Relaxed structures: I41/amd Sn(110) on P4/mmm FePd(101)

6 cells of Sn(110) on 6 of FePd(101), with [1-10] along [010]; the film is strained by −1.9% and −3.8% in the plane and +2.4% along its normal. The learned potential PET-MAD placed the film on the substrate, for up to three pairs of terminations. DFT then relaxed up to 6 Å on each side of the interface, with the rest of the substrate held and the rest of the film rigid, and the same atoms of each slab alone.

The interface (Fe36Pd36Sn36), relaxed in r2SCAN+rVV10:
108
Lattice="8.0997 0 0 0 9.1953 0 0 0 38.4" pbc="T T F"
Fe 0 1.268 7.301
Fe 2.7 1.268 7.301
Fe 5.4 1.268 7.301
Pd 1.35 3.567 7.301
Pd 4.05 3.567 7.301
Pd 6.75 3.567 7.301
Fe 0 5.866 7.301
Fe 2.7 5.866 7.301
Fe 5.4 5.866 7.301
Pd 1.35 8.164 7.301
Pd 4.05 8.164 7.301
Pd 6.75 8.164 7.301
Pd 1.35 0.555 9.487
Pd 4.05 0.555 9.487
Pd 6.75 0.555 9.487
Fe 0 2.853 9.487
Fe 2.7 2.853 9.487
Fe 5.4 2.853 9.487
Pd 1.35 5.152 9.487
Pd 4.05 5.152 9.487
Pd 6.75 5.152 9.487
Fe 0 7.451 9.487
Fe 2.7 7.451 9.487
Fe 5.4 7.451 9.487
Pd 1.35 2.14 11.672
Pd 4.05 2.14 11.672
Pd 6.75 2.14 11.672
Fe 0 4.439 11.672
Fe 2.7 4.439 11.672
Fe 5.4 4.439 11.672
Pd 1.35 6.738 11.672
Pd 4.05 6.738 11.672
Pd 6.75 6.738 11.672
Fe 0 9.037 11.672
Fe 2.7 9.037 11.672
Fe 5.4 9.037 11.672
Fe 0.002 1.445 13.845
Fe 2.707 1.444 13.846
Fe 5.395 1.439 13.84
Pd 4.051 3.715 13.844
Fe 5.407 6.033 13.843
Pd 6.75 8.309 13.838
Pd 1.35 3.723 13.87
Pd 6.753 3.731 13.871
Fe 2.692 6.04 13.852
Fe 8.099 6.043 13.854
Pd 1.352 8.334 13.868
Pd 4.048 8.325 13.866
Pd 6.748 0.699 15.958
Pd 1.366 0.766 16.019
Pd 4.052 0.753 16.021
Pd 1.325 5.332 16.015
Pd 4.053 5.299 15.974
Pd 6.74 5.353 16.035
Fe 2.689 3.015 16.088
Fe 5.403 3.012 16.057
Fe 8.095 3 16.09
Fe 0.018 7.608 16.066
Fe 2.69 7.584 16.071
Fe 5.388 7.617 16.054
Fe 2.625 4.548 18.049
Fe 8.075 4.483 18.144
Fe 2.719 9.072 18.113
Fe 5.323 9.108 18.126
Fe 0.087 9.159 18.072
Pd 6.717 2.159 18.178
Fe 5.487 4.507 18.188
Pd 4.081 6.774 18.197
Pd 4.052 2.305 18.288
Pd 1.352 6.832 18.342
Pd 6.758 6.943 18.267
Pd 1.349 2.243 18.418
Sn 3.719 4.116 20.412
Sn 7.133 8.628 20.432
Sn 3.038 1.095 20.464
Sn 7.681 2.548 20.532
Sn 7.091 5.517 20.478
Sn 3.005 7.255 20.505
Sn 1.364 4.867 22.35
Sn 5.18 0.257 22.491
Sn 5.439 3.241 22.613
Sn 5.184 6.421 22.595
Sn 1.039 7.951 22.597
Sn 1.308 1.8 22.785
Sn 7.252 0.951 24.714
Sn 3.316 2.596 24.746
Sn 7.387 4.092 24.7
Sn 3.227 5.602 24.718
Sn 7.268 7.082 24.73
Sn 3.237 8.661 24.701
Sn 1.235 0.257 26.787
Sn 5.285 1.79 26.787
Sn 1.235 3.322 26.787
Sn 5.285 4.855 26.787
Sn 1.235 6.387 26.787
Sn 5.285 7.92 26.787
Sn 3.266 1.005 28.964
Sn 7.316 2.538 28.964
Sn 3.266 4.07 28.964
Sn 7.316 5.603 28.964
Sn 3.266 7.135 28.964
Sn 7.316 8.668 28.964
Sn 5.298 0.265 31.013
Sn 1.248 1.798 31.013
Sn 5.298 3.33 31.013
Sn 1.248 4.863 31.013
Sn 5.298 6.396 31.013
Sn 1.248 7.928 31.013

The strained slab of I41/amd Sn(110) alone (Sn36), relaxed in r2SCAN+rVV10:
36
Lattice="8.0997 0 0 0 9.1953 0 0 0 24" pbc="T T F"
Sn 7.7 0.072 6.739
Sn 3.65 1.605 6.739
Sn 7.701 3.137 6.739
Sn 3.65 4.67 6.739
Sn 7.699 6.202 6.74
Sn 3.65 7.735 6.739
Sn 5.537 0.105 8.76
Sn 1.487 1.638 8.761
Sn 5.537 3.17 8.76
Sn 1.487 4.703 8.761
Sn 5.536 6.236 8.761
Sn 1.487 7.768 8.76
Sn 7.46 1.515 10.967
Sn 3.41 3.048 10.967
Sn 7.46 4.58 10.967
Sn 3.41 6.113 10.967
Sn 7.46 7.645 10.967
Sn 3.41 9.178 10.967
Sn 1.282 0.22 13.028
Sn 5.332 1.752 13.028
Sn 1.282 3.285 13.028
Sn 5.332 4.817 13.028
Sn 1.282 6.35 13.028
Sn 5.332 7.882 13.028
Sn 3.313 0.967 15.206
Sn 7.363 2.5 15.206
Sn 3.313 4.032 15.206
Sn 7.363 5.565 15.206
Sn 3.313 7.098 15.206
Sn 7.363 8.63 15.206
Sn 5.345 0.228 17.255
Sn 1.295 1.76 17.255
Sn 5.345 3.293 17.255
Sn 1.295 4.826 17.255
Sn 5.345 6.358 17.255
Sn 1.295 7.891 17.255
